Relaxed crystal structures

TiWB2 (Pmc21), relaxed in r2SCAN:
{"group": "Pmc2_1", "cell": {"a": 3.082, "b": 4.502, "c": 5.913}, "sites": [["Ti", "2a", 0, 0.8697, 0.177], ["W", "2b", 0.5, 0.6264, 0.8289], ["B", "2a", 0, 0.3508, 0.0364], ["B", "2b", 0.5, 0.1415, 0.9712]]}

TiWB2 (Pmc21), relaxed in PBEsol:
{"group": "Pmc2_1", "cell": {"a": 3.07, "b": 4.48, "c": 5.888}, "sites": [["Ti", "2a", 0, 0.8698, 0.177], ["W", "2b", 0.5, 0.6267, 0.8284], ["B", "2a", 0, 0.351, 0.0358], ["B", "2b", 0.5, 0.1402, 0.9707]]}

TiWB2 (I41md), relaxed in r2SCAN:
{"group": "I4_1md", "cell": {"a": 3.119, "c": 16.842}, "sites": [["Ti", "4a", 0, 0, 0.177], ["W", "4a", 0, 0, 0.5744], ["B", "4a", 0, 0, 0.031], ["B", "4a", 0, 0, 0.7206]]}

TiCrB2 (Pmc21), relaxed in r2SCAN:
{"group": "Pmc2_1", "cell": {"a": 2.988, "b": 4.368, "c": 5.685}, "sites": [["Ti", "2a", 0, 0.8688, 0.177], ["Cr", "2b", 0.5, 0.6239, 0.8312], ["B", "2a", 0, 0.3625, 0.0418], ["B", "2b", 0.5, 0.1605, 0.9783]]}

Ti2ReB3 (Pnma), relaxed in r2SCAN:
{"group": "Pnma", "cell": {"a": 5.881, "b": 9.151, "c": 4.481}, "sites": [["Re", "4c", 0.1743, 0.25, 0.1186], ["Ti", "8d", 0.1722, 0.584, 0.1198], ["B", "4c", 0.0335, 0.25, 0.6042], ["B", "8d", 0.0321, 0.5837, 0.6017]]}

TiW2B4 (Immm), relaxed in r2SCAN:
{"group": "Immm", "cell": {"a": 3.177, "b": 13.672, "c": 3.074}, "sites": [["Ti", "2c", 0.5, 0.5, 0], ["W", "4g", 0, 0.1866, 0], ["B", "4g", 0, 0.3673, 0], ["B", "4h", 0, 0.436, 0.5]]}

Ti2W3B6 (I41md), relaxed in r2SCAN:
{"group": "I4_1md", "cell": {"a": 3.121, "c": 44.192}, "sites": [["W", "4a", 0, 0, 0], ["W", "4a", 0, 0, 0.1157], ["W", "4a", 0, 0, 0.4607], ["Ti", "4a", 0, 0, 0.8078], ["Ti", "4a", 0, 0, 0.6551], ["B", "4a", 0, 0, 0.5169], ["B", "4a", 0, 0, 0.2883], ["B", "4a", 0, 0, 0.3277], ["B", "4a", 0, 0, 0.5994], ["B", "4a", 0, 0, 0.1712], ["B", "4a", 0, 0, 0.944]]}

TiVWB3 (Pmn21), relaxed in r2SCAN:
{"group": "Pmn2_1", "cell": {"a": 3.043, "b": 5.846, "c": 13.333}, "sites": [["Ti", "2a", 0, 0.9238, 0.0407], ["Ti", "2a", 0, 0.4249, 0.1281], ["V", "2a", 0, 0.9253, 0.377], ["V", "2a", 0, 0.4275, 0.4608], ["W", "2a", 0, 0.9229, 0.7115], ["W", "2a", 0, 0.4209, 0.7976], ["B", "2a", 0, 0.7849, 0.2036], ["B", "2a", 0, 0.7796, 0.5342], ["B", "2a", 0, 0.7839, 0.8749], ["B", "2a", 0, 0.2828, 0.3046], ["B", "2a", 0, 0.2808, 0.6334], ["B", "2a", 0, 0.2851, 0.9658]]}

Ti3W4B8 (P42mc), relaxed in r2SCAN:
{"group": "P4_2mc", "cell": {"a": 3.121, "c": 30.508}, "sites": [["W", "2c", 0, 0.5, 0.5], ["W", "2c", 0, 0.5, 0.6676], ["W", "2a", 0, 0, 0.3051], ["W", "2c", 0, 0.5, 0.9429], ["Ti", "2b", 0.5, 0.5, 0.0836], ["Ti", "2c", 0, 0.5, 0.2246], ["Ti", "2b", 0.5, 0.5, 0.3624], ["B", "2c", 0, 0.5, 0.0245], ["B", "2a", 0, 0, 0.0554], ["B", "2a", 0, 0, 0.1126], ["B", "2c", 0, 0.5, 0.1441], ["B", "2c", 0, 0.5, 0.7481], ["B", "2b", 0.5, 0.5, 0.2818], ["B", "2a", 0, 0, 0.3857], ["B", "2c", 0, 0.5, 0.4187]]}

Ti3W4B8 (P42mc), relaxed in PBEsol:
{"group": "P4_2mc", "cell": {"a": 3.107, "c": 30.413}, "sites": [["W", "2c", 0, 0.5, 0.5], ["W", "2c", 0, 0.5, 0.6679], ["W", "2a", 0, 0, 0.3052], ["W", "2c", 0, 0.5, 0.9428], ["Ti", "2b", 0.5, 0.5, 0.0838], ["Ti", "2c", 0, 0.5, 0.2247], ["Ti", "2b", 0.5, 0.5, 0.3623], ["B", "2c", 0, 0.5, 0.0246], ["B", "2a", 0, 0, 0.0555], ["B", "2a", 0, 0, 0.1127], ["B", "2c", 0, 0.5, 0.1442], ["B", "2c", 0, 0.5, 0.748], ["B", "2b", 0.5, 0.5, 0.2818], ["B", "2a", 0, 0, 0.3855], ["B", "2c", 0, 0.5, 0.4185]]}

Ti3W4B8 (Imm2), relaxed in r2SCAN:
{"group": "Imm2", "cell": {"a": 3.176, "b": 3.073, "c": 30.456}, "sites": [["W", "2a", 0, 0, 0], ["W", "2a", 0, 0, 0.1676], ["W", "2b", 0, 0.5, 0.8051], ["W", "2a", 0, 0, 0.443], ["Ti", "2b", 0, 0.5, 0.0836], ["Ti", "2a", 0, 0, 0.7248], ["Ti", "2b", 0, 0.5, 0.3625], ["B", "2a", 0, 0, 0.5244], ["B", "2b", 0, 0.5, 0.5553], ["B", "2b", 0, 0.5, 0.6127], ["B", "2a", 0, 0, 0.6441], ["B", "2a", 0, 0, 0.2481], ["B", "2b", 0, 0.5, 0.2817], ["B", "2b", 0, 0.5, 0.8858], ["B", "2a", 0, 0, 0.9188]]}

Ti3W4B8 (Immm), relaxed in r2SCAN:
{"group": "Immm", "cell": {"a": 3.197, "b": 3.072, "c": 30.509}, "sites": [["Ti", "2a", 0, 0, 0], ["Ti", "4j", 0.5, 0, 0.4137], ["W", "4i", 0, 0, 0.1696], ["W", "4i", 0, 0, 0.2745], ["B", "4i", 0, 0, 0.4713], ["B", "4j", 0.5, 0, 0.0569], ["B", "4j", 0.5, 0, 0.1143], ["B", "4i", 0, 0, 0.3551]]}
